Relaxed crystal structures

SrCu2O2 (I41/amd), relaxed in HSEsol:
{"group": "I4_1/amd", "origin": 2, "cell": {"a": 5.408, "c": 9.726}, "sites": [["Sr", "4a", 0, 0.75, 0.125], ["Cu", "8d", 0, 0, 0.5], ["O", "8e", 0, 0.25, 0.1245]]}

PbCu2O2 (C2/c), relaxed in r2SCAN+rVV10:
{"group": "C2/c", "cell": {"a": 8.08, "b": 8.234, "c": 6.031, "beta": 132.93}, "sites": [["Pb", "4e", 0, 0.382, 0.25], ["Cu", "4a", 0, 0, 0], ["Cu", "4c", 0.25, 0.25, 0], ["O", "8f", 0.1731, 0.1821, 0.2106]]}

Rb2MgO2 (Ibam), relaxed in r2SCAN+rVV10:
{"group": "Ibam", "cell": {"a": 6.209, "b": 10.935, "c": 5.471}, "sites": [["Rb", "8j", 0.1383, 0.3447, 0], ["Mg", "4a", 0, 0, 0.25], ["O", "8j", 0.1707, 0.0911, 0]]}

Dy2O2S (P-3m1), relaxed in r2SCAN+rVV10:
{"group": "P-3m1", "cell": {"a": 3.777, "c": 6.571}, "sites": [["Dy", "2d", "1/3", "2/3", 0.2829], ["O", "2d", "1/3", "2/3", 0.629], ["S", "1a", 0, 0, 0]]}
